Relaxed structures: Pnma Na2S5(011) on R-3 MgTiO3(10-14)

1 cell of Na2S5(011) on 3 of MgTiO3(10-14), with [100] along [20-2-1]; the film is strained by −2.0% and −2.3% in the plane and +1.9% along its normal. The learned potential PET-MAD placed the film on the substrate, for up to three pairs of terminations. DFT then relaxed up to 6 Å on each side of the interface, with the rest of the substrate held and the rest of the film rigid, and the same atoms of each slab alone.

The interface (42 Mg, 32 Na, 126 O, 80 S and 42 Ti atoms), relaxed in r2SCAN+rVV10:
322
Lattice="0 7.4233 0 -15.1338 0 0 0 0 56" pbc="T T F"
O -13.623 0.132 7.157
O -8.578 0.132 7.157
O -3.534 0.132 7.157
O -10.9 1.174 7.807
O -5.856 1.174 7.807
O -0.811 1.174 7.807
O -14.51 4.9 7.832
O -9.465 4.9 7.832
O -4.421 4.9 7.832
Ti -14.976 6.671 8.134
Ti -9.931 6.671 8.134
Ti -4.887 6.671 8.134
Mg -15.045 2.909 8.276
Mg -10.001 2.909 8.276
Mg -4.956 2.909 8.276
Ti -12.531 0.723 8.455
Ti -7.486 0.723 8.455
Ti -2.441 0.723 8.455
Mg -12.718 4.56 8.719
Mg -7.674 4.56 8.719
Mg -2.629 4.56 8.719
O -13.203 2.525 8.83
O -8.159 2.525 8.83
O -3.114 2.525 8.83
O -11.745 6.304 8.771
O -6.701 6.304 8.771
O -1.656 6.304 8.771
O -14.131 7.198 9.655
O -9.086 7.198 9.655
O -4.042 7.198 9.655
O -11.076 3.638 9.799
O -6.032 3.638 9.799
O -0.987 3.638 9.799
O -11.897 0.958 10.532
O -6.852 0.958 10.532
O -1.808 0.958 10.532
O -13.451 4.57 10.602
O -8.406 4.57 10.602
O -3.361 4.57 10.602
Ti -12.591 2.631 10.841
Ti -7.547 2.631 10.841
Ti -2.502 2.631 10.841
Mg -12.591 6.423 10.848
Mg -7.547 6.423 10.848
Mg -2.502 6.423 10.848
Mg -15.122 0.454 11.293
Mg -10.078 0.454 11.293
Mg -5.033 0.454 11.293
Ti -10.088 4.191 11.295
Ti -5.044 4.191 11.295
Ti 0.001 4.191 11.295
O -14.282 2.289 11.559
O -9.237 2.289 11.559
O -4.193 2.289 11.559
O -10.786 5.884 11.619
O -5.742 5.884 11.619
O -0.697 5.884 11.619
O -11.618 3.225 12.331
O -6.574 3.225 12.331
O -1.529 3.225 12.331
O -13.595 7.025 12.513
O -8.551 7.025 12.513
O -3.506 7.025 12.513
O -14.437 4.377 13.248
O -9.393 4.377 13.248
O -4.348 4.377 13.248
O -10.931 0.549 13.261
O -5.886 0.549 13.261
O -0.842 0.549 13.261
Mg -10.089 2.377 13.563
Mg -5.045 2.377 13.563
Mg 0 2.377 13.563
Ti -10.089 6.082 13.572
Ti -5.045 6.082 13.572
Ti 0 6.082 13.572
Ti -12.611 0.181 13.993
Ti -7.567 0.181 13.993
Ti -2.522 0.181 13.993
Mg -12.611 3.886 14.002
Mg -7.567 3.886 14.002
Mg -2.522 3.886 14.002
O -13.308 1.886 14.317
O -8.263 1.886 14.317
O -3.219 1.886 14.317
O -11.77 5.715 14.304
O -6.725 5.715 14.304
O -1.68 5.715 14.304
O -14.15 6.661 15.052
O -9.105 6.661 15.052
O -4.061 6.661 15.052
O -11.073 3.03 15.221
O -6.029 3.03 15.221
O -0.984 3.03 15.221
O -11.915 0.382 15.956
O -6.87 0.382 15.956
O -1.826 0.382 15.956
O -13.453 3.977 15.969
O -8.409 3.977 15.969
O -3.364 3.977 15.969
Ti -12.611 2.087 16.28
Ti -7.567 2.087 16.28
Ti -2.522 2.087 16.28
Mg -12.611 5.805 16.271
Mg -7.567 5.805 16.271
Mg -2.522 5.805 16.271
Ti -10.089 3.61 16.701
Ti -5.045 3.61 16.701
Ti 0 3.61 16.701
Mg -10.089 7.314 16.71
Mg -5.045 7.314 16.71
Mg 0 7.314 16.71
O -14.292 1.719 17.012
O -9.247 1.719 17.012
O -4.203 1.719 17.012
O -10.786 5.314 17.025
O -5.741 5.314 17.025
O -0.697 5.314 17.025
O -11.628 2.666 17.76
O -6.583 2.666 17.76
O -1.538 2.666 17.76
O -13.595 6.458 17.929
O -8.551 6.458 17.929
O -3.506 6.458 17.929
O -14.437 3.81 18.664
O -9.393 3.81 18.664
O -4.348 3.81 18.664
O -10.931 7.405 18.677
O -5.886 7.405 18.677
O -0.842 7.405 18.677
Mg -10.089 1.81 18.979
Mg -5.045 1.81 18.979
Mg 0 1.81 18.979
Ti -10.089 5.515 18.988
Ti -5.045 5.515 18.988
Ti 0 5.515 18.988
Mg -12.611 3.319 19.418
Mg -7.567 3.319 19.418
Mg -2.522 3.319 19.418
Ti -12.611 7.038 19.409
Ti -7.567 7.038 19.409
Ti -2.522 7.038 19.409
O -13.308 1.319 19.733
O -8.263 1.319 19.733
O -3.219 1.319 19.733
O -11.77 5.147 19.72
O -6.725 5.147 19.72
O -1.68 5.147 19.72
O -14.158 6.089 20.464
O -9.107 6.088 20.454
O -4.055 6.08 20.451
O -6.038 2.47 20.646
O -11.085 2.468 20.656
O -0.989 2.475 20.67
O -13.468 3.414 21.418
O -8.422 3.397 21.409
O -3.375 3.405 21.411
O -11.928 7.235 21.371
O -6.87 7.233 21.368
O -1.819 7.24 21.367
Ti -12.62 1.51 21.7
Ti -7.585 1.501 21.692
Ti -2.505 1.511 21.69
Mg -12.629 5.244 21.708
Mg -7.578 5.223 21.668
Mg -2.504 5.225 21.666
Ti -10.109 3.058 22.142
Ti -5.06 3.053 22.116
Mg -10.113 6.703 22.12
Mg -5.056 6.683 22.1
Mg -0.009 6.72 22.148
Ti -0.005 3.082 22.161
O -14.304 1.144 22.405
O -9.267 1.126 22.377
O -4.209 1.112 22.351
O -10.815 4.737 22.456
O -5.766 4.734 22.458
O -0.695 4.758 22.459
O -11.636 2.073 23.187
O -6.579 2.056 23.177
O -1.552 2.075 23.208
O -8.57 5.886 23.277
O -3.521 5.876 23.275
O -13.601 5.919 23.378
O -4.434 3.149 24.122
O -9.467 3.193 24.122
Mg -4.956 1.138 24.205
O -14.487 3.228 24.154
O -10.964 6.803 24.16
O -5.882 6.792 24.238
O -0.865 6.828 24.182
Mg -10.027 1.148 24.3
Mg -15.077 1.192 24.312
Ti -5.144 4.918 24.49
Ti -10.189 4.959 24.49
Ti -0.024 5.005 24.542
Mg -7.654 2.735 24.75
Mg -12.665 2.774 24.786
Mg -2.612 2.79 24.752
Ti -7.725 6.431 24.779
Ti -2.658 6.391 24.77
Ti -12.728 6.497 24.889
O -8.199 0.725 25
O -3.256 0.668 25.146
O -13.274 0.793 25.104
O -1.676 4.566 25.142
O -11.784 4.539 25.197
O -6.742 4.49 25.18
O -4.018 5.473 25.807
O -9.064 5.552 25.801
O -14.124 5.617 25.918
S -10.948 1.74 26.676
S -0.919 1.636 26.855
Na -4.875 6.985 27.177
S -2.616 2.839 27.33
S -7.568 2.254 27.457
S -11.405 0.049 27.75
S -9.575 2.886 27.737
S -14.519 2.42 27.974
Na -9.334 5.687 28.012
Na -13.906 6.279 28.259
S -7.299 0.446 28.414
S -3.802 1.672 28.52
S -11.908 4.407 29.024
S -3.999 5.316 29.238
Na -1.905 7.241 29.455
Na -5.863 3.222 29.552
Na -9.738 1.168 29.807
S -14.784 1.439 29.769
Na -1.915 3.421 29.949
S -7.857 4.916 30.437
S -11.815 3.215 30.67
S -0.067 5.243 30.804
S -4.28 6.429 30.951
S -8.654 3.477 31.696
S -2.968 1.913 32.138
S -10.596 4.04 32.142
S -1.129 6.419 32.123
S -10.568 0.32 32.193
Na -14.256 2.935 32.188
Na -6.814 6.618 32.311
S -12.447 6.946 32.295
S -4.901 2.648 32.374
S -3.035 5.613 32.391
S -1.767 2.691 33.634
S -9.318 6.958 33.631
S -13.421 0.701 33.693
S -5.846 1.397 33.724
S -6.178 5.136 34.637
Na -11.547 2.549 34.708
S -13.775 4.386 34.654
Na -3.967 7.001 34.714
Na -7.852 2.929 34.968
Na -0.287 6.638 34.969
Na -4.155 3.306 35.226
Na -11.753 6.279 35.218
S -9.523 0.721 35.303
S -1.94 1.457 35.28
S -9.866 4.465 36.203
S -2.286 5.147 36.242
S -13.936 3.152 36.3
S -6.392 6.324 36.306
S -12.615 0.285 37.572
S -5.049 1.882 37.575
S -10.815 3.259 37.569
S -3.267 6.393 37.556
Na -1.322 2.922 37.679
Na -8.895 6.641 37.682
S -6.967 2.611 37.798
S -12.741 3.973 37.792
S -5.165 5.583 37.794
S -14.512 6.89 37.803
S -0.365 0.701 39.123
S -3.846 2.691 39.064
S -11.396 6.958 39.061
S -7.924 1.397 39.154
Na -13.625 2.549 40.139
S -0.719 4.386 40.084
S -8.256 5.136 40.067
Na -6.045 7.001 40.145
Na -9.931 2.929 40.398
Na -2.365 6.638 40.399
Na -13.832 6.279 40.648
S -11.601 0.721 40.734
S -4.019 1.457 40.71
Na -6.234 3.306 40.656
S -11.945 4.465 41.633
S -0.881 3.152 41.73
S -4.364 5.147 41.673
S -8.47 6.324 41.737
S -14.703 0.253 42.974
S -7.12 1.878 43
S -12.893 3.227 42.98
S -5.346 6.375 42.998
Na -10.977 6.644 43.125
S -9.029 2.657 43.188
Na -3.361 2.925 43.16
S -14.815 3.96 43.225
S -7.257 5.594 43.243
S -1.473 6.923 43.252
S -5.925 2.647 44.512
S -13.462 6.897 44.461
S -10.014 1.469 44.552
S -2.377 0.715 44.658
Na -0.444 2.565 45.645
S -10.396 5.221 45.58
Na -8.241 7.022 45.611
S -2.746 4.383 45.664
Na -4.442 6.609 45.708
Na -12.047 2.985 45.774
Na -8.382 3.367 45.981
S -13.582 0.663 46.119
S -6.157 1.413 46.164
Na -0.627 6.269 46.193
S -6.507 5.245 46.993
S -13.974 4.378 47.183
S -2.781 3.124 47.3
S -10.577 6.324 47.326
Na -5.394 3.141 48.107
S -7.433 6.268 48.544
S -14.871 3.257 48.633
S -9.337 5.486 48.734
S -1.649 3.947 48.861

The strained slab of Pnma Na2S5(011) alone (32 Na and 80 S atoms), relaxed in r2SCAN+rVV10:
112
Lattice="0 7.4233 0 -15.1338 0 0 0 0 35.84" pbc="T T F"
S -8.538 0.216 6.764
S -0.835 1.733 6.9
S -10.433 6.929 6.997
S -2.734 2.528 7.053
Na -4.802 6.826 7.445
S -14.737 2.608 8.294
S -7.393 6.829 8.322
S -11.358 0.67 8.418
S -3.687 1.518 8.608
Na -9.572 2.57 9.35
S -4.03 5.125 9.448
S -11.757 4.38 9.507
Na -1.794 7.081 9.58
Na -13.275 6.701 9.816
Na -5.748 2.908 9.888
S -7.455 0.691 9.95
Na -1.951 3.319 9.99
Na -9.76 6.284 9.954
S -14.93 1.512 10.053
S -7.819 4.439 10.932
S -0.165 5.183 11.072
S -4.26 6.397 11.075
S -11.835 3.171 11.161
S -8.711 3.206 12.339
S -10.508 0.29 12.374
S -2.946 1.917 12.37
S -1.181 6.395 12.396
Na -6.835 6.639 12.424
Na -14.342 2.925 12.483
S -4.865 2.652 12.641
S -10.608 3.966 12.642
S -3.086 5.615 12.596
S -12.396 6.895 12.607
S -13.401 0.696 13.934
S -1.748 2.686 13.875
S -9.299 6.953 13.872
S -5.826 1.392 13.965
Na -11.527 2.544 14.949
S -13.755 4.381 14.895
S -6.159 5.131 14.878
Na -3.948 6.996 14.955
Na -7.833 2.924 15.209
Na -0.268 6.632 15.21
S -9.503 0.716 15.544
S -1.921 1.452 15.521
Na -4.136 3.301 15.467
Na -11.734 6.274 15.459
S -9.847 4.46 16.444
S -13.917 3.147 16.541
S -2.266 5.142 16.483
S -6.372 6.319 16.547
S -12.596 0.28 17.813
S -5.03 1.877 17.816
S -10.796 3.254 17.81
S -3.247 6.388 17.796
Na -1.303 2.917 17.92
Na -8.876 6.636 17.923
S -6.947 2.606 18.039
S -12.721 3.968 18.033
S -5.145 5.578 18.035
S -14.492 6.885 18.044
S -3.826 2.686 19.305
S -11.377 6.953 19.302
S -0.346 0.696 19.364
S -7.905 1.392 19.395
S -0.7 4.381 20.325
S -8.237 5.131 20.308
Na -13.606 2.544 20.379
Na -6.026 6.996 20.386
Na -9.911 2.924 20.639
Na -2.346 6.632 20.64
Na -6.214 3.301 20.897
Na -13.812 6.274 20.889
S -11.582 0.716 20.975
S -3.999 1.452 20.951
S -11.925 4.46 21.874
S -4.345 5.142 21.913
S -0.861 3.147 21.971
S -8.451 6.319 21.977
S -14.683 0.248 23.214
S -7.101 1.873 23.241
S -12.873 3.222 23.221
S -5.327 6.37 23.238
S -9.009 2.652 23.429
Na -3.342 2.92 23.401
Na -10.958 6.639 23.366
S -14.795 3.955 23.466
S -7.237 5.589 23.484
S -1.454 6.918 23.493
S -13.443 6.892 24.702
S -9.995 1.464 24.793
S -5.906 2.642 24.753
S -2.358 0.71 24.899
S -10.377 5.216 25.821
Na -0.424 2.56 25.886
S -2.727 4.378 25.905
Na -4.422 6.604 25.949
Na -8.221 7.017 25.852
Na -12.027 2.98 26.015
Na -8.362 3.362 26.222
S -13.563 0.658 26.36
S -6.138 1.408 26.405
Na -0.608 6.264 26.434
S -6.487 5.24 27.234
S -13.955 4.373 27.424
S -2.762 3.119 27.541
S -10.557 6.319 27.567
Na -5.374 3.136 28.348
S -7.414 6.263 28.785
S -14.852 3.252 28.874
S -9.318 5.481 28.974
S -1.629 3.942 29.102
